Relaxed structures: ZnS0.25Te0.75/MgS on Zn0.9375Cd0.0625Se(110)

Each layer is strained to the substrate's lattice, and an alloy is one quasirandom cell.

Bulk ZnS0.25Te0.75, strained in its (110) plane (4 S, 12 Te and 16 Zn atoms), relaxed in r2SCAN+rVV10:
32
Lattice="8.0271 0 0 0 11.352 0 0 0 8.6262" pbc="T T T"
S 1.978 4.193 1.116
Te 6.04 4.174 1.112
Zn 0.157 5.624 1.071
Zn 3.847 5.586 1.096
S 1.959 9.915 1.113
Te 6.045 9.964 1.106
Zn 3.825 11.251 1.078
Zn 0.167 0.039 1.24
Zn 1.878 2.873 3.073
S 0.111 1.344 3.201
Te 3.959 1.352 3.203
Zn 6.207 2.646 3.229
Te 0.072 7.102 3.2
Te 3.915 7.095 3.209
Zn 6.002 8.527 3.221
Zn 1.994 8.815 3.247
Zn 0.191 0.076 5.211
Te 1.986 4.134 5.38
Te 6.044 4.165 5.359
Zn 3.984 5.719 5.382
Zn 0.031 5.756 5.384
S 1.968 9.931 5.363
Te 6.046 9.973 5.362
Zn 3.817 11.306 5.377
Te 0.083 1.295 7.563
Te 3.935 1.341 7.569
Zn 6.045 2.79 7.553
Te 0.082 7.105 7.571
Te 3.945 7.114 7.579
Zn 6.045 8.586 7.561
Zn 1.986 8.839 7.551
Zn 1.982 3.002 7.739

Bulk MgS, strained in its (110) plane (MgS), relaxed in r2SCAN+rVV10:
{"group": "Imm2", "cell": {"a": 3.969, "b": 4.014, "c": 5.676}, "sites": [["Mg", "2a", 0, 0, 0.2512], ["S", "2b", 0, 0.5, 0.4988]]}

A superlattice of the two layers (32 Mg, 40 S, 24 Te and 32 Zn atoms), relaxed in r2SCAN:
128
Lattice="8.0271 0 0 0 11.352 0 0 0 33.1284" pbc="T T T"
Zn 3.865 0.051 0.931
Zn 0.145 5.729 0.951
Zn 3.864 5.677 1.007
Te 6.055 10.037 1.008
Zn 0.146 0.182 1.121
S 1.978 4.281 1.064
Te 6.046 4.254 1.095
S 1.975 10.06 1.143
Zn 1.878 2.986 3.031
S 0.101 1.45 3.129
Te 3.96 1.451 3.117
Te 0.075 7.216 3.107
Te 3.917 7.209 3.127
Zn 6.2 2.759 3.221
Zn 6.004 8.657 3.171
Zn 1.997 8.943 3.247
Zn 0.18 0.19 5.149
Zn 3.819 0.071 5.311
Te 1.984 4.248 5.329
Te 6.042 4.285 5.331
Zn 3.981 5.835 5.307
Zn 0.032 5.875 5.307
S 1.964 10.056 5.336
Te 6.043 10.084 5.318
Te 0.075 1.407 7.508
Te 3.935 1.451 7.514
Zn 6.041 2.905 7.519
Te 0.076 7.216 7.508
Te 3.94 7.227 7.509
Zn 6.041 8.698 7.521
Zn 1.981 8.947 7.51
Zn 1.978 3.108 7.69
Zn 0.146 5.742 9.644
Zn 3.824 0.013 9.658
S 1.971 4.311 9.688
Te 6.033 4.289 9.704
Zn 3.843 5.701 9.651
S 1.952 10.035 9.69
Te 6.034 10.059 9.709
Zn 0.147 0.146 9.808
Zn 1.87 3.003 11.659
S 0.098 1.47 11.76
Te 3.945 1.473 11.782
Zn 6.192 2.763 11.826
Te 0.072 7.201 11.792
Te 3.899 7.198 11.773
Zn 5.996 8.615 11.833
Zn 1.984 8.93 11.819
Zn 0.139 0.208 13.763
Zn 3.988 5.812 13.938
S 1.947 10.077 13.915
Zn 3.821 0.077 13.956
Te 1.974 4.24 13.988
Te 6.039 4.261 13.979
Zn 0.011 5.869 13.991
Te 6.032 10.072 13.974
Zn 1.987 8.881 16.016
Te 0.017 1.386 16.114
Te 3.981 7.226 16.109
Te 3.99 1.409 16.191
Te 0.026 7.215 16.178
Zn 1.988 3.009 16.311
Zn 6.033 2.983 16.251
Zn 6.029 8.78 16.257
S 2.008 9.836 18.222
S 2.009 4.192 18.317
S 6.017 4.181 18.27
Mg 4.011 5.572 18.329
S 6.019 9.851 18.34
Mg 0.001 5.551 18.371
Mg 0.01 11.194 18.381
Mg 4.003 11.192 18.419
Mg 6.022 2.722 20.249
Mg 2.009 8.388 20.214
S 0.003 1.327 20.309
S 4.017 1.33 20.336
Mg 2.011 2.717 20.275
S 0.005 6.994 20.324
S 4.015 6.991 20.306
Mg 6.023 8.376 20.285
S 6.026 4.149 22.245
S 2.012 9.816 22.226
S 2.012 4.147 22.266
Mg 0.009 5.551 22.291
Mg 4.016 5.553 22.282
S 6.027 9.826 22.259
Mg 0.008 11.23 22.281
Mg 4.016 11.225 22.292
Mg 6.028 2.713 24.228
Mg 2.013 8.402 24.234
Mg 6.028 8.391 24.237
S 0.01 1.308 24.263
S 4.018 1.312 24.26
Mg 2.013 2.718 24.251
S 0.01 6.992 24.258
S 4.018 6.99 24.257
S 2.014 4.144 26.237
S 6.028 4.152 26.205
Mg 0.011 5.554 26.234
Mg 4.018 5.556 26.24
S 2.013 9.819 26.237
S 6.029 9.833 26.206
Mg 4.018 11.227 26.234
Mg 0.01 11.233 26.252
S 0.003 1.301 28.246
S 4.025 1.307 28.209
Mg 2.013 2.702 28.216
Mg 6.028 2.72 28.182
S 0.003 6.992 28.206
S 4.024 6.994 28.219
Mg 2.012 8.391 28.234
Mg 6.029 8.4 28.176
S 2.014 4.161 30.173
S 6.022 4.164 30.152
Mg 0.019 5.551 30.18
Mg 4.003 5.564 30.205
S 2.014 9.813 30.229
S 6.028 9.824 30.154
Mg 0.024 11.22 30.245
Mg 4.006 11.213 30.182
Mg 6.028 2.618 32.048
S 3.949 1.348 32.116
S 0.078 7.015 32.137
Mg 6.027 8.279 32.056
S 0.075 1.352 32.205
Mg 2.01 2.826 32.207
S 3.947 7.002 32.192
Mg 2.007 8.516 32.309
